Relaxed structures: Pm-3m ScPt3(110) on I-42d ZnSnAs2(110)

2 cells of ScPt3(110) on 1 of ZnSnAs2(110), with [1-1-1] along [1-11]; the film is strained by +4.2% and +4.1% in the plane and −2.4% along its normal. The learned potential PET-MAD placed the film on the substrate, for up to three pairs of terminations. DFT then relaxed up to 6 Å on each side of the interface, with the rest of the substrate held and the rest of the film rigid, and the same atoms of each slab alone.

The interface (22 As, 30 Pt, 10 Sc, 11 Sn and 11 Zn atoms), relaxed in r2SCAN+rVV10:
84
Lattice="7.1687 0 0 -2.3937 6.7572 0 0 0 48" pbc="T T F"
As 2.604 0.789 6.613
As 4.857 4.075 6.668
Zn 2.673 3.09 7.331
Sn -2.019 6.585 7.296
Zn 3.506 0.043 8.794
As 1.245 4.325 8.848
Sn -1.184 3.351 8.92
As 5.871 0.737 9.053
As 2.344 0.762 10.883
Sn 2.394 3.385 11.004
Zn -2.385 6.745 11.023
As 4.849 4.293 11.11
As 6.03 0.924 12.97
Sn 3.584 0 13.067
Zn -1.197 3.379 13.067
As 1.136 4.144 13.165
As 4.72 4.144 15.039
Sn 0 0 15.136
Zn 2.388 3.379 15.136
As 2.445 0.924 15.233
As 1.248 4.303 17.107
Zn 3.584 0 17.205
Sn -1.197 3.379 17.205
As 5.917 0.765 17.302
As 2.333 0.765 19.176
Zn 0 0 19.273
Sn 2.388 3.379 19.273
As 4.833 4.303 19.37
As 6.03 0.924 21.244
Sn 3.584 0 21.342
Zn -1.197 3.379 21.342
As 1.136 4.144 21.439
As 4.726 4.2 23.264
Zn 2.449 3.358 23.356
Sn 7.13 0.046 23.466
As 2.428 0.928 23.488
Sn -1.108 3.421 25.349
Zn 1.209 6.657 25.33
As 1.382 4.213 25.363
As 5.863 0.822 25.682
As 2.366 0.023 27.508
As -1.525 4.708 27.638
Sn 1.812 3.814 27.985
Zn 6.322 0.688 28.134
Pt 1.578 1.453 29.248
Pt -0.653 3.12 29.232
Pt 3.908 4.905 29.242
Pt 1.623 6.484 29.235
Sc 4.038 2.29 30.596
Pt 6.391 0.622 30.681
Pt 1.647 3.979 30.735
Sc -0.761 5.664 30.651
Pt 1.637 1.441 31.982
Pt -0.771 3.14 31.984
Pt 4.027 4.839 31.983
Pt 1.623 6.537 31.986
Pt 4.013 2.306 33.331
Pt -0.762 5.675 33.339
Sc 6.409 0.611 33.38
Sc 1.627 3.987 33.395
Pt 1.626 1.456 34.719
Pt -0.765 3.145 34.719
Pt 4.013 4.834 34.719
Pt 1.623 6.524 34.719
Pt 6.405 0.611 36.09
Sc 4.015 2.3 36.09
Pt 1.624 3.99 36.09
Sc -0.767 5.679 36.09
Pt 1.633 1.452 37.448
Pt -0.773 3.152 37.447
Pt 4.021 4.83 37.448
Pt 1.615 6.53 37.447
Sc 6.4 0.613 38.759
Pt 4.015 2.306 38.825
Sc 1.619 3.991 38.759
Pt -0.766 5.684 38.825
Pt 1.653 1.442 40.306
Pt -0.794 3.171 40.308
Pt 4.041 4.82 40.306
Pt 1.594 6.55 40.308
Pt 6.407 0.617 41.284
Pt 1.626 3.995 41.284
Sc 4.012 2.307 41.413
Sc -0.77 5.685 41.413

The strained slab of Pm-3m ScPt3(110) alone (30 Pt and 10 Sc atoms), relaxed in r2SCAN+rVV10:
40
Lattice="7.1687 0 0 -2.3937 6.7572 0 0 0 25.6" pbc="T T F"
Pt 1.719 1.399 6.805
Pt -0.844 3.21 6.805
Pt 4.048 4.818 6.808
Pt 1.602 6.547 6.808
Pt 6.421 0.626 8.049
Sc 4.021 2.304 7.962
Pt 1.622 3.981 8.049
Sc -0.759 5.682 7.962
Pt 1.628 1.462 9.424
Pt -0.753 3.144 9.424
Pt 4.008 4.845 9.429
Pt 1.641 6.518 9.428
Sc 1.63 3.989 10.75
Sc 6.413 0.615 10.75
Pt 4.021 2.303 10.752
Pt -0.76 5.681 10.753
Pt 1.632 1.457 12.109
Pt -0.759 3.147 12.109
Pt 4.019 4.836 12.109
Pt 1.629 6.525 12.109
Pt 6.412 0.613 13.479
Sc 4.021 2.302 13.479
Pt 1.63 3.991 13.479
Sc -0.76 5.681 13.479
Pt 1.64 1.453 14.838
Pt -0.767 3.153 14.837
Pt 4.027 4.832 14.838
Pt 1.621 6.532 14.837
Sc 6.407 0.614 16.149
Sc 1.625 3.993 16.149
Pt 4.021 2.307 16.215
Pt -0.76 5.686 16.215
Pt 1.66 1.443 17.696
Pt -0.787 3.173 17.698
Pt 4.047 4.822 17.696
Pt 1.6 6.551 17.698
Pt 6.413 0.618 18.674
Pt 1.632 3.997 18.674
Sc 4.018 2.308 18.803
Sc -0.763 5.687 18.803

The interface (22 As, 30 Pt, 10 Sc, 11 Sn and 11 Zn atoms), relaxed in r2SCAN+rVV10:
84
Lattice="7.1687 0 0 -2.3937 6.7572 0 0 0 48" pbc="T T F"
As 2.604 0.789 6.547
As 4.857 4.075 6.602
Sn -2.019 6.585 7.23
Zn 2.673 3.09 7.265
Zn 3.506 0.043 8.729
As 1.245 4.325 8.782
Sn -1.184 3.351 8.854
As 5.871 0.737 8.988
As 2.344 0.762 10.817
Sn 2.394 3.385 10.938
As 4.849 4.293 11.044
Zn -2.385 6.745 10.957
As 6.03 0.924 12.905
Sn 3.584 0 13.002
Zn -1.197 3.379 13.002
As 1.136 4.144 13.099
As 4.72 4.144 14.973
Sn 0 0 15.07
Zn 2.388 3.379 15.07
As 2.445 0.924 15.168
As 1.248 4.303 17.042
Zn 3.584 0 17.139
Sn -1.197 3.379 17.139
As 5.917 0.765 17.236
As 2.333 0.765 19.11
Zn 0 0 19.207
Sn 2.388 3.379 19.207
As 4.833 4.303 19.305
As 6.03 0.924 21.179
Sn 3.584 0 21.276
Zn -1.197 3.379 21.276
As 1.136 4.144 21.373
As 4.708 4.219 23.181
Zn 2.432 3.366 23.317
Sn 7.102 0.068 23.435
As 2.412 0.93 23.406
Sn -1.17 3.49 25.308
As 1.355 4.224 25.338
Zn 1.155 6.671 25.278
As 5.767 0.891 25.642
As 2.095 0.225 27.254
As -1.591 4.893 27.501
Sn 1.921 3.7 27.917
Zn 6.536 0.459 27.962
Pt 1.316 1.559 29.2
Pt 3.748 4.984 29.183
Sc -1.04 3.195 29.445
Sc 1.343 6.661 29.387
Pt 6.074 0.741 30.566
Pt 3.733 2.417 30.587
Pt 1.307 4.145 30.579
Pt -1.086 5.825 30.637
Sc 1.331 1.584 32.011
Pt -1.05 3.275 32.022
Sc 3.718 4.958 32.008
Pt 1.332 6.642 32.006
Pt 6.116 0.732 33.357
Pt 3.74 2.413 33.368
Pt 1.346 4.109 33.359
Pt -1.038 5.795 33.378
Pt 1.337 1.579 34.725
Sc -1.053 3.268 34.725
Pt 3.725 4.958 34.725
Sc 1.334 6.647 34.725
Pt 6.117 0.735 36.096
Pt 3.727 2.424 36.096
Pt 1.336 4.113 36.096
Pt -1.055 5.802 36.096
Sc 1.34 1.58 37.463
Pt -1.054 3.27 37.453
Sc 3.727 4.959 37.463
Pt 1.334 6.649 37.453
Pt 6.125 0.731 38.77
Pt 3.721 2.429 38.77
Pt 1.343 4.11 38.77
Pt -1.06 5.807 38.77
Pt 1.342 1.588 40.173
Pt 3.73 4.967 40.173
Sc -1.046 3.274 40.259
Sc 1.341 6.653 40.259
Pt 6.07 0.779 41.404
Pt 3.786 2.391 41.405
Pt 1.289 4.157 41.404
Pt -0.995 5.77 41.405

The strained slab of Pm-3m ScPt3(110) alone (30 Pt and 10 Sc atoms), relaxed in r2SCAN+rVV10:
40
Lattice="7.1687 0 0 -2.3937 6.7572 0 0 0 25.6" pbc="T T F"
Sc -1.15 3.347 6.798
Sc 1.238 6.726 6.798
Pt 1.241 1.657 6.92
Pt 3.629 5.036 6.92
Pt 5.99 0.835 7.911
Pt 3.662 2.479 7.911
Pt 1.209 4.213 7.911
Pt -1.119 5.858 7.911
Sc 1.243 1.656 9.446
Pt -1.148 3.345 9.388
Sc 3.63 5.034 9.446
Pt 1.239 6.724 9.388
Pt 6.013 0.818 10.758
Pt 3.643 2.493 10.758
Pt 1.231 4.197 10.758
Pt -1.139 5.872 10.758
Pt 1.244 1.655 12.123
Sc -1.147 3.344 12.123
Pt 3.631 5.033 12.123
Sc 1.241 6.723 12.123
Pt 6.023 0.81 13.494
Pt 3.633 2.499 13.494
Pt 1.242 4.189 13.494
Pt -1.149 5.878 13.494
Sc 1.246 1.656 14.862
Pt -1.147 3.346 14.851
Sc 3.633 5.034 14.862
Pt 1.24 6.724 14.851
Pt 6.031 0.807 16.168
Pt 3.627 2.504 16.168
Pt 1.25 4.185 16.168
Pt -1.154 5.883 16.168
Pt 1.248 1.664 17.572
Pt 3.636 5.042 17.572
Sc -1.14 3.35 17.657
Sc 1.247 6.728 17.657
Pt 5.976 0.854 18.802
Pt 3.693 2.467 18.803
Pt 1.195 4.233 18.802
Pt -1.089 5.845 18.803
